Relaxed surfaces of MgV2O6 (C2/m)

Miller indices refer to the conventional cell with roughly a = 9.3 Å, b = 3.5 Å, c = 6.7 Å, beta = 111.8°. A slab's termination, or an adsorbate's site, needn't be the most stable one. Unless it was free, the lattice is the bulk crystal's, which may come from another functional.

A (20-1) slab (3 Mg, 18 O and 6 V atoms), relaxed in r2SCAN:
27
Lattice="3.4384 0 0 1.7192 6.6718 0 0 0 29.0564" pbc="T T F"
O 3.438 4.188 7.288
V 3.438 4.04 8.851
O 3.438 2.358 9.234
O 1.719 4.609 9.283
Mg 1.719 1.598 10.162
O 3.438 0.406 10.828
O 3.438 4.966 10.9
V 1.719 5.451 11.265
O 1.719 2.832 11.714
O 1.719 5.412 12.927
V 1.719 2.682 13.362
O 1.719 1.052 13.701
O 3.438 3.185 13.745
Mg 0 0 14.528
O 1.719 3.487 15.311
O 3.438 5.62 15.355
V 3.438 3.99 15.694
O 3.438 1.259 16.129
O 3.438 3.84 17.343
V 3.438 1.22 17.791
O 1.719 1.706 18.156
O 1.719 6.266 18.228
Mg 3.438 5.073 18.894
O 3.438 2.063 19.773
O 1.719 4.314 19.822
V 1.719 2.632 20.205
O 1.719 2.484 21.768

A (111) slab (5 Mg, 30 O and 10 V atoms), relaxed in r2SCAN with the first 13 atoms held:
45
Lattice="4.9709 0 0 -1.1519 7.5186 0 0 0 26.7707" pbc="T T F"
O 2.17 6.246 11.312
O 0.951 3.79 11.369
O 1.678 1.974 12.695
O 3.635 4.116 12.759
O -0.692 7.037 12.751
V 0.164 3.46 12.993
Mg 2.63 5.764 13.385
V 1.276 0.549 13.778
O 0.981 4.491 14.02
O 1.625 7.412 14.012
O -0.238 2.035 14.076
O 0.489 0.219 15.402
O 3.089 5.282 15.459
O 3.52 5.524 6.85
O 2.401 0.121 6.988
O 2.421 2.971 7.252
V 2.532 6.796 7.603
Mg 1.163 1.612 8.027
V 3.364 4.05 8.022
O -0.13 3.317 8.166
O 4.629 0.338 8.533
O 1.918 5.557 8.658
O 2.762 3.711 9.845
O 1.633 1.257 10.026
O -0.198 5.851 10.135
V 1.303 5.213 10.34
Mg 4.956 0.011 10.674
V 2.456 2.342 11.009
O 3.956 1.685 11.241
O 2.456 2.324 15.529
V 3.955 1.667 15.762
Mg 1.455 3.998 16.097
V 3.956 6.314 16.431
O 0.486 5.677 16.636
O -0.192 2.752 16.744
O 3.649 0.298 16.926
O 3.342 5.971 18.113
O 1.782 3.672 18.238
O 1.57 0.692 18.605
Mg 0.278 2.398 18.744
V 1.895 7.478 18.748
V 2.727 4.732 19.168
O 3.991 1.038 19.518
O 4.011 3.888 19.783
O 1.74 6.003 19.921

A (001) slab (3 Mg, 18 O and 6 V atoms), relaxed in r2SCAN:
27
Lattice="3.4384 0 0 -1.7192 4.6641 0 0 0 32.6855" pbc="T T F"
O 1.719 2.904 7.184
V 0 2.664 7.847
O 0 1.117 8.347
O 0 3.594 9.238
Mg 1.719 4.647 10.02
O 1.719 1.109 10.758
O 1.719 3.581 11.741
V 1.719 1.984 12.176
O 0 1.784 12.785
O 1.719 0.375 13.588
V 0 0.174 14.196
O 1.719 3.239 14.618
O 0 1.045 15.62
Mg 1.719 2.169 16.343
O 0 3.293 17.066
O 1.719 1.099 18.067
V 0 4.164 18.489
O 1.719 3.963 19.097
O 0 2.554 19.9
V 1.719 2.354 20.509
O 1.719 0.757 20.944
O 1.719 3.229 21.927
Mg 0 4.355 22.665
O 0 0.744 23.447
O 0 3.22 24.339
V 0 1.674 24.838
O 1.719 1.434 25.501

A (11-2) slab (6 Mg, 36 O and 12 V atoms), relaxed in r2SCAN with the first 22 atoms held:
54
Lattice="4.9709 0 0 0.2513 8.4292 0 0 0 28.7388" pbc="T T F"
O 1.588 5.324 11.741
O 4.271 6.75 11.799
O 2.133 2.41 12.143
O 2.354 8.097 12.11
O 4.787 1.095 12.168
V 1.316 1.145 12.862
Mg 2.592 4.279 13.162
V 3.869 7.413 13.462
O 2.83 0.46 14.214
O 3.052 6.148 14.181
O 0.398 7.463 14.156
O 0.914 1.808 14.525
O 3.597 3.234 14.582
O 0.944 4.549 14.558
V 0.127 3.284 15.277
Mg 1.403 6.418 15.577
V 2.428 1.123 15.877
O 3.929 1.173 16.571
O 1.641 2.6 16.629
O 1.863 8.287 16.595
O 4.696 3.947 16.94
O 2.408 5.373 16.997
O 3.352 5.063 6.836
O 4.714 7.28 7.195
O 0.966 4.73 7.707
V 4.45 5.73 7.749
O 0.803 1.835 8.012
Mg 0.177 0.101 8.459
V 1.32 3.287 8.637
O 2.837 3.149 9.269
O 4 6.021 9.602
O 1.649 7.43 9.596
O 3.646 0.406 9.835
O 0.306 3.609 10.04
V 3.069 7.503 10.438
Mg 3.789 2.345 10.844
V 5.043 5.141 11.119
O 4.216 4.128 12.126
O 4.75 6.569 16.613
V 3.924 5.556 17.62
Mg 5.178 8.352 17.894
V 0.926 3.194 18.301
O 3.689 7.088 18.699
O 0.098 1.862 18.904
O 2.346 3.267 19.143
O 4.966 4.676 19.137
O 1.158 7.548 19.47
V 2.676 7.409 20.102
Mg 3.568 2.167 20.28
O 2.941 0.433 20.727
V 4.517 4.966 20.99
O 3.029 5.967 21.032
O 4.253 3.417 21.543
O 0.644 5.634 21.903

A (20-1) slab (12 Mg, 72 O and 24 V atoms), relaxed in r2SCAN:
108
Lattice="6.8769 0 0 3.4384 13.3435 0 0 0 29.0564" pbc="T T F"
O 3.45 4.172 7.254
O 6.888 4.172 7.254
O 5.169 10.843 7.254
O 8.607 10.843 7.254
V 3.449 4.031 8.818
V 6.888 4.031 8.818
V 5.169 10.703 8.818
V 8.608 10.703 8.818
O 3.449 2.35 9.207
O 6.888 2.35 9.207
O 1.73 4.604 9.248
O 5.169 4.604 9.248
O 5.169 9.022 9.207
O 8.608 9.022 9.207
O 3.45 11.276 9.248
O 6.888 11.276 9.248
Mg 1.73 1.59 10.134
Mg 5.168 1.59 10.134
Mg 3.45 8.262 10.134
Mg 6.889 8.262 10.134
O 3.45 0.396 10.8
O 6.889 0.396 10.8
O 5.168 7.067 10.8
O 8.607 7.067 10.8
O 3.449 4.955 10.87
O 6.888 4.955 10.87
O 5.169 11.626 10.87
O 8.608 11.626 10.87
V 1.73 5.441 11.235
V 5.168 5.441 11.235
V 3.45 12.113 11.235
V 6.889 12.113 11.235
O 1.731 2.824 11.684
O 5.169 2.824 11.684
O 3.449 9.495 11.684
O 6.888 9.495 11.684
O 1.73 5.402 12.897
O 5.169 5.402 12.897
O 3.45 12.074 12.897
O 6.888 12.074 12.897
V 1.73 2.672 13.333
V 5.169 2.672 13.333
V 3.45 9.343 13.333
V 6.888 9.343 13.333
O 1.73 1.041 13.67
O 5.169 1.041 13.67
O 3.45 3.176 13.715
O 6.888 3.176 13.715
O 3.45 7.713 13.67
O 6.888 7.713 13.67
O 5.169 9.848 13.715
O 8.607 9.848 13.715
Mg 1.731 6.661 14.498
Mg 5.169 6.661 14.498
Mg 3.449 13.332 14.498
Mg 6.888 13.332 14.498
O 1.73 3.473 15.281
O 5.169 3.473 15.281
O 3.45 5.608 15.326
O 6.888 5.608 15.326
O 3.45 10.145 15.281
O 6.888 10.145 15.281
O 5.169 12.28 15.326
O 8.607 12.28 15.326
V 3.45 3.978 15.663
V 6.888 3.978 15.663
V 5.169 10.65 15.663
V 8.607 10.65 15.663
O 3.45 1.247 16.099
O 6.888 1.247 16.099
O 5.169 7.919 16.099
O 8.607 7.919 16.099
O 3.449 3.826 17.312
O 6.888 3.826 17.312
O 5.169 10.498 17.312
O 8.607 10.498 17.312
V 3.45 1.209 17.761
V 6.889 1.209 17.761
V 5.168 7.88 17.761
V 8.607 7.88 17.761
O 1.731 1.695 18.126
O 5.169 1.695 18.126
O 3.449 8.366 18.126
O 6.888 8.366 18.126
O 1.73 6.254 18.196
O 5.168 6.254 18.196
O 3.45 12.925 18.196
O 6.889 12.925 18.196
Mg 3.45 5.059 18.862
Mg 6.889 5.059 18.862
Mg 5.168 11.731 18.862
Mg 8.607 11.731 18.862
O 3.45 2.046 19.748
O 6.888 2.046 19.748
O 5.169 8.717 19.748
O 8.607 8.717 19.748
O 1.731 4.299 19.789
O 5.169 4.299 19.789
O 3.449 10.971 19.789
O 6.888 10.971 19.789
V 1.731 2.618 20.178
V 5.169 2.618 20.178
V 3.449 9.29 20.178
V 6.888 9.29 20.178
O 1.731 2.478 21.742
O 5.169 2.478 21.742
O 3.45 9.15 21.742
O 6.888 9.15 21.742
